Relaxed surfaces of MnTlAs (P4/nmm)

Miller indices refer to the conventional cell with roughly a = 4.2 Å, c = 7.7 Å. A slab's termination, or an adsorbate's site, needn't be the most stable one. Unless it was free, the lattice is the bulk crystal's, which may come from another functional.

A (001) slab (4 As, 4 Mn and 4 Tl atoms), relaxed in r2SCAN:
12
Lattice="4.1531 0 0 0 4.1531 0 0 0 28.8233" pbc="T T F"
Tl 1.038 1.038 7.209
As 3.115 3.115 8.664
Mn 3.115 1.038 10.145
Mn 1.038 3.115 10.145
As 1.038 1.038 11.621
Tl 3.115 3.115 13.086
Tl 1.038 1.038 15.737
As 3.115 3.115 17.202
Mn 3.115 1.038 18.678
Mn 1.038 3.115 18.678
As 1.038 1.038 20.159
Tl 3.115 3.115 21.614
